Relaxed structures from a DFT study of MoOI2 adsorbed on Mo(110) precovered with 8.0 O per nm²

They can include metastable forms and reference structures, such as a clean host or a free molecule. Learned potentials proposed many of the starting structures, and made any amorphous part.

A slab (I2Mo65O10), relaxed in rev-vdW-DF2 with the first 32 atoms held:
77
Lattice="10.9074 0 0 -3.6358 10.2836 0 0 0 22.5" pbc="T T F"
Mo 0 0 6
Mo 2.727 0 6
Mo 5.454 0 6
Mo 8.181 0 6
Mo -0.909 2.571 6
Mo 1.818 2.571 6
Mo 4.545 2.571 6
Mo 7.272 2.571 6
Mo -1.818 5.142 6
Mo 0.909 5.142 6
Mo 3.636 5.142 6
Mo 6.363 5.142 6
Mo -2.727 7.713 6
Mo 0 7.713 6
Mo 2.727 7.713 6
Mo 5.454 7.713 6
Mo 0.909 1.285 8.226
Mo 3.636 1.285 8.226
Mo 6.363 1.285 8.226
Mo 9.089 1.285 8.226
Mo 0 3.856 8.226
Mo 2.727 3.856 8.226
Mo 5.454 3.856 8.226
Mo 8.181 3.856 8.226
Mo -0.909 6.427 8.226
Mo 1.818 6.427 8.226
Mo 4.545 6.427 8.226
Mo 7.272 6.427 8.226
Mo -1.818 8.998 8.226
Mo 0.909 8.998 8.226
Mo 3.636 8.998 8.226
Mo 6.363 8.998 8.226
Mo 5.414 0.004 10.425
Mo 4.531 2.564 10.417
Mo 2.709 7.71 10.443
Mo 2.709 0.005 10.456
Mo 8.134 0.034 10.474
Mo 10.877 0.018 10.497
Mo 1.819 2.587 10.474
Mo 7.245 2.582 10.461
Mo 9.984 2.589 10.472
Mo 0.905 5.148 10.454
Mo 3.618 5.143 10.461
Mo -1.806 5.166 10.45
Mo 6.359 5.152 10.459
Mo -0.007 7.72 10.481
Mo 5.421 7.733 10.496
Mo 8.144 7.732 10.502
Mo 6.228 1.28 12.608
Mo 2.757 3.85 12.62
Mo 0.784 8.978 12.642
Mo 0.78 1.27 12.654
Mo 3.537 1.251 12.698
Mo 0.031 3.854 12.74
Mo 5.414 3.983 12.668
Mo 8.192 3.996 12.684
Mo 1.831 6.412 12.733
Mo -0.969 6.471 12.709
Mo 4.514 6.548 12.657
Mo 7.208 6.542 12.738
Mo -1.926 9.018 12.74
Mo 3.48 9.078 12.677
Mo 8.936 1.484 12.813
Mo 6.201 9.125 12.767
O -0.436 2.222 13.921
O -1.292 4.822 13.895
O 1.48 4.75 13.879
O -2.281 7.397 13.933
O 0.498 7.38 13.872
O 3.196 7.416 13.885
O 5.874 7.461 13.912
O -0.47 9.929 13.891
O -3.259 9.963 13.912
O 6.8 4.772 14.027
Mo 6.974 2.733 14.47
I 4.037 2.925 15.121
I 7.729 0.173 15.171

A slab (I2Mo65O10), relaxed in rev-vdW-DF2 with the first 32 atoms held:
77
Lattice="10.9074 0 0 -3.6358 10.2836 0 0 0 22.5" pbc="T T F"
Mo 0 0 6
Mo 2.727 0 6
Mo 5.454 0 6
Mo 8.181 0 6
Mo -0.909 2.571 6
Mo 1.818 2.571 6
Mo 4.545 2.571 6
Mo 7.272 2.571 6
Mo -1.818 5.142 6
Mo 0.909 5.142 6
Mo 3.636 5.142 6
Mo 6.363 5.142 6
Mo -2.727 7.713 6
Mo 0 7.713 6
Mo 2.727 7.713 6
Mo 5.454 7.713 6
Mo 0.909 1.285 8.226
Mo 3.636 1.285 8.226
Mo 6.363 1.285 8.226
Mo 9.089 1.285 8.226
Mo 0 3.856 8.226
Mo 2.727 3.856 8.226
Mo 5.454 3.856 8.226
Mo 8.181 3.856 8.226
Mo -0.909 6.427 8.226
Mo 1.818 6.427 8.226
Mo 4.545 6.427 8.226
Mo 7.272 6.427 8.226
Mo -1.818 8.998 8.226
Mo 0.909 8.998 8.226
Mo 3.636 8.998 8.226
Mo 6.363 8.998 8.226
Mo 2.716 -0.001 10.444
Mo 4.544 2.562 10.448
Mo 7.268 2.602 10.431
Mo -1.807 5.154 10.439
Mo 1.784 10.281 10.414
Mo 8.143 0.048 10.483
Mo 10.885 0.02 10.51
Mo -0.9 2.588 10.466
Mo 1.825 2.58 10.458
Mo 0.913 5.147 10.456
Mo 3.621 5.146 10.474
Mo 6.349 5.164 10.467
Mo -0.015 7.698 10.457
Mo 2.694 7.748 10.481
Mo 8.132 7.727 10.501
Mo 5.404 7.75 10.511
Mo 3.642 1.241 12.619
Mo 2.759 3.839 12.616
Mo 0.912 1.218 12.681
Mo 6.376 1.49 12.653
Mo 0.035 3.815 12.728
Mo 5.397 4.01 12.723
Mo 8.2 3.959 12.661
Mo -1.009 6.401 12.685
Mo 1.801 6.374 12.744
Mo 7.163 6.482 12.749
Mo 4.469 6.58 12.664
Mo -1.933 8.938 12.658
Mo 0.624 8.867 12.69
Mo 3.472 9.189 12.7
Mo 9.018 1.409 12.791
Mo 6.154 9.095 12.8
O 5.276 0.038 13.612
O 3.125 7.483 13.843
O -0.358 2.184 13.902
O 1.474 4.726 13.879
O -1.283 4.773 13.898
O 0.422 7.312 13.901
O -2.292 7.37 13.899
O 5.843 7.43 13.936
O -3.197 9.902 13.883
O 6.838 4.722 14.055
Mo 7.186 2.717 14.54
I 3.977 2.895 15.092
I 8.176 0.249 15.37

A slab (I2Mo65O10), relaxed in rev-vdW-DF2 with the first 32 atoms held:
77
Lattice="10.9074 0 0 -3.6358 10.2836 0 0 0 22.5" pbc="T T F"
Mo 0 0 6
Mo 2.727 0 6
Mo 5.454 0 6
Mo 8.181 0 6
Mo -0.909 2.571 6
Mo 1.818 2.571 6
Mo 4.545 2.571 6
Mo 7.272 2.571 6
Mo -1.818 5.142 6
Mo 0.909 5.142 6
Mo 3.636 5.142 6
Mo 6.363 5.142 6
Mo -2.727 7.713 6
Mo 0 7.713 6
Mo 2.727 7.713 6
Mo 5.454 7.713 6
Mo 0.909 1.285 8.226
Mo 3.636 1.285 8.226
Mo 6.363 1.285 8.226
Mo 9.089 1.285 8.226
Mo 0 3.856 8.226
Mo 2.727 3.856 8.226
Mo 5.454 3.856 8.226
Mo 8.181 3.856 8.226
Mo -0.909 6.427 8.226
Mo 1.818 6.427 8.226
Mo 4.545 6.427 8.226
Mo 7.272 6.427 8.226
Mo -1.818 8.998 8.226
Mo 0.909 8.998 8.226
Mo 3.636 8.998 8.226
Mo 6.363 8.998 8.226
Mo 8.179 0.038 10.406
Mo 3.599 5.132 10.437
Mo 2.716 7.696 10.438
Mo 5.442 7.759 10.45
Mo 2.71 0.009 10.467
Mo 5.427 0.021 10.466
Mo 10.899 0.015 10.496
Mo 1.811 2.565 10.482
Mo 4.53 2.577 10.451
Mo 7.233 2.597 10.465
Mo 9.991 2.589 10.453
Mo 0.896 5.161 10.47
Mo 6.331 5.172 10.473
Mo 9.068 5.162 10.497
Mo 0 7.72 10.503
Mo 8.14 7.747 10.494
Mo 3.553 9.128 12.546
Mo 6.358 1.377 12.636
Mo 9.017 1.414 12.636
Mo 2.651 3.832 12.64
Mo 4.42 6.437 12.597
Mo 0.826 1.304 12.72
Mo 3.64 1.26 12.733
Mo -0.068 3.876 12.71
Mo 8.095 3.99 12.665
Mo -1.042 6.439 12.671
Mo 0.858 8.972 12.651
Mo 5.397 3.889 12.756
Mo 7.131 6.51 12.762
Mo -1.87 9.005 12.755
Mo 6.246 9.094 12.774
Mo 1.835 6.396 12.859
O -0.515 2.249 13.889
O 2.302 2.219 13.855
O 5.032 2.261 13.896
O 1.38 4.719 13.903
O -1.398 4.799 13.88
O 6.776 4.838 13.918
O -2.29 7.373 13.919
O -3.245 9.939 13.929
O -0.421 9.912 13.88
O 5.74 7.442 14.016
Mo 3.681 7.734 14.508
I 7.66 0.429 15.064
I 1.086 7.58 15.381

A slab (I2Mo65O10), relaxed in rev-vdW-DF2 with the first 32 atoms held:
77
Lattice="10.9074 0 0 -3.6358 10.2836 0 0 0 22.5" pbc="T T F"
Mo 0 0 6
Mo 2.727 0 6
Mo 5.454 0 6
Mo 8.181 0 6
Mo -0.909 2.571 6
Mo 1.818 2.571 6
Mo 4.545 2.571 6
Mo 7.272 2.571 6
Mo -1.818 5.142 6
Mo 0.909 5.142 6
Mo 3.636 5.142 6
Mo 6.363 5.142 6
Mo -2.727 7.713 6
Mo 0 7.713 6
Mo 2.727 7.713 6
Mo 5.454 7.713 6
Mo 0.909 1.285 8.226
Mo 3.636 1.285 8.226
Mo 6.363 1.285 8.226
Mo 9.089 1.285 8.226
Mo 0 3.856 8.226
Mo 2.727 3.856 8.226
Mo 5.454 3.856 8.226
Mo 8.181 3.856 8.226
Mo -0.909 6.427 8.226
Mo 1.818 6.427 8.226
Mo 4.545 6.427 8.226
Mo 7.272 6.427 8.226
Mo -1.818 8.998 8.226
Mo 0.909 8.998 8.226
Mo 3.636 8.998 8.226
Mo 6.363 8.998 8.226
Mo 5.405 0 10.441
Mo 4.542 2.562 10.433
Mo 7.242 2.588 10.443
Mo 9.971 2.598 10.443
Mo 6.381 5.148 10.447
Mo -1.809 5.163 10.438
Mo 2.693 0.009 10.466
Mo 8.131 0.031 10.485
Mo 10.872 0.029 10.495
Mo 1.818 2.582 10.462
Mo 0.906 5.143 10.481
Mo 3.628 5.14 10.46
Mo -0.013 7.71 10.474
Mo 2.705 7.718 10.483
Mo 5.445 7.721 10.48
Mo 8.153 7.737 10.499
Mo 0.671 1.299 12.65
Mo 2.797 3.866 12.622
Mo 5.478 3.946 12.645
Mo 3.525 9.006 12.642
Mo 6.172 1.215 12.693
Mo 3.466 1.301 12.684
Mo 8.889 1.392 12.728
Mo 0.089 3.873 12.676
Mo 8.305 3.969 12.682
Mo -0.932 6.524 12.703
Mo 4.553 6.519 12.662
Mo 7.239 6.521 12.721
Mo -1.94 9.042 12.746
Mo 0.737 8.983 12.698
Mo 1.85 6.427 12.765
Mo 6.186 9.093 12.788
O 1.505 4.74 13.876
O -1.192 4.83 13.87
O -2.267 7.416 13.924
O 0.51 7.365 13.927
O 3.257 7.391 13.891
O 5.908 7.425 13.917
O 2.217 9.899 13.858
O -3.275 10.034 13.914
O -0.548 10.003 13.895
O 6.871 4.729 14.012
Mo 7.149 2.73 14.48
I 4.212 2.905 15.102
I 8.647 0.737 15.521

A slab (I2Mo65O10), relaxed in rev-vdW-DF2 with the first 32 atoms held:
77
Lattice="10.9074 0 0 -3.6358 10.2836 0 0 0 22.5" pbc="T T F"
Mo 0 0 6
Mo 2.727 0 6
Mo 5.454 0 6
Mo 8.181 0 6
Mo -0.909 2.571 6
Mo 1.818 2.571 6
Mo 4.545 2.571 6
Mo 7.272 2.571 6
Mo -1.818 5.142 6
Mo 0.909 5.142 6
Mo 3.636 5.142 6
Mo 6.363 5.142 6
Mo -2.727 7.713 6
Mo 0 7.713 6
Mo 2.727 7.713 6
Mo 5.454 7.713 6
Mo 0.909 1.285 8.226
Mo 3.636 1.285 8.226
Mo 6.363 1.285 8.226
Mo 9.089 1.285 8.226
Mo 0 3.856 8.226
Mo 2.727 3.856 8.226
Mo 5.454 3.856 8.226
Mo 8.181 3.856 8.226
Mo -0.909 6.427 8.226
Mo 1.818 6.427 8.226
Mo 4.545 6.427 8.226
Mo 7.272 6.427 8.226
Mo -1.818 8.998 8.226
Mo 0.909 8.998 8.226
Mo 3.636 8.998 8.226
Mo 6.363 8.998 8.226
Mo 8.2 0.025 10.425
Mo -0.912 2.592 10.442
Mo 3.609 5.106 10.413
Mo 2.714 7.699 10.431
Mo 0.001 0.024 10.474
Mo 2.715 0 10.486
Mo 5.443 0.02 10.466
Mo 1.814 2.564 10.477
Mo 4.528 2.557 10.471
Mo 7.256 2.583 10.462
Mo 0.888 5.154 10.47
Mo 6.322 5.164 10.491
Mo 9.051 5.174 10.483
Mo -0.007 7.726 10.477
Mo 5.44 7.74 10.482
Mo 8.112 7.754 10.482
Mo 3.667 9.052 12.529
Mo 6.392 1.316 12.629
Mo 4.224 6.271 12.611
Mo -1.148 6.484 12.647
Mo 0.876 1.396 12.711
Mo 9.054 1.464 12.654
Mo 2.611 3.85 12.705
Mo -0.079 3.926 12.715
Mo 8.098 3.999 12.674
Mo -1.759 9.047 12.693
Mo 0.921 8.965 12.654
Mo 3.665 1.295 12.752
Mo 5.447 3.808 12.762
Mo 1.624 6.434 12.755
Mo 7.061 6.56 12.812
Mo 6.414 9.187 12.793
O 2.326 2.213 13.919
O 5.102 2.159 13.922
O -0.487 2.312 13.901
O 4.072 4.708 13.904
O 1.29 4.793 13.924
O -1.426 4.93 13.879
O 6.805 4.868 13.919
O -0.358 9.895 13.876
O -3.052 10.007 13.907
O 6.407 7.732 14.315
Mo 4.453 7.799 14.447
I 7.793 0.447 15.052
I 1.72 7.75 15.304

A slab (Mo64O9), relaxed in rev-vdW-DF2 with the first 32 atoms held:
73
Lattice="10.9074 0 0 -3.6358 10.2836 0 0 0 22.5" pbc="T T F"
Mo 0 0 6
Mo 2.727 0 6
Mo 5.454 0 6
Mo 8.181 0 6
Mo -0.909 2.571 6
Mo 1.818 2.571 6
Mo 4.545 2.571 6
Mo 7.272 2.571 6
Mo -1.818 5.142 6
Mo 0.909 5.142 6
Mo 3.636 5.142 6
Mo 6.363 5.142 6
Mo -2.727 7.713 6
Mo 0 7.713 6
Mo 2.727 7.713 6
Mo 5.454 7.713 6
Mo 0.909 1.285 8.226
Mo 3.636 1.285 8.226
Mo 6.363 1.285 8.226
Mo 9.089 1.285 8.226
Mo 0 3.856 8.226
Mo 2.727 3.856 8.226
Mo 5.454 3.856 8.226
Mo 8.181 3.856 8.226
Mo -0.909 6.427 8.226
Mo 1.818 6.427 8.226
Mo 4.545 6.427 8.226
Mo 7.272 6.427 8.226
Mo -1.818 8.998 8.226
Mo 0.909 8.998 8.226
Mo 3.636 8.998 8.226
Mo 6.363 8.998 8.226
Mo 8.137 0.02 10.445
Mo 4.535 2.593 10.421
Mo 3.605 5.149 10.449
Mo 6.339 5.138 10.443
Mo 2.722 0.02 10.469
Mo 5.431 0.028 10.462
Mo 10.881 0.014 10.493
Mo 1.812 2.588 10.466
Mo 7.248 2.576 10.457
Mo 9.965 2.587 10.487
Mo 9.084 5.134 10.478
Mo 0.892 5.152 10.472
Mo -0.001 7.712 10.485
Mo 2.711 7.723 10.479
Mo 5.428 7.721 10.488
Mo 8.167 7.718 10.495
Mo 6.307 1.321 12.599
Mo 2.77 3.81 12.594
Mo 5.444 3.891 12.559
Mo 3.551 1.239 12.667
Mo 0.791 1.29 12.656
Mo 8.93 1.378 12.675
Mo 8.125 4.045 12.677
Mo -0.926 6.477 12.739
Mo 4.59 6.454 12.69
Mo 7.261 6.518 12.661
Mo -1.909 9.03 12.732
Mo 0.793 8.966 12.669
Mo 3.482 9.082 12.674
Mo 6.168 9.164 12.73
Mo 0.035 3.874 12.757
Mo 1.861 6.395 12.752
O -0.571 2.214 13.841
O 3.264 7.468 13.844
O 5.928 7.477 13.841
O 1.536 4.689 13.889
O -1.374 4.794 13.891
O -2.29 7.384 13.904
O 0.531 7.367 13.904
O -3.266 9.986 13.876
O -0.463 9.973 13.894
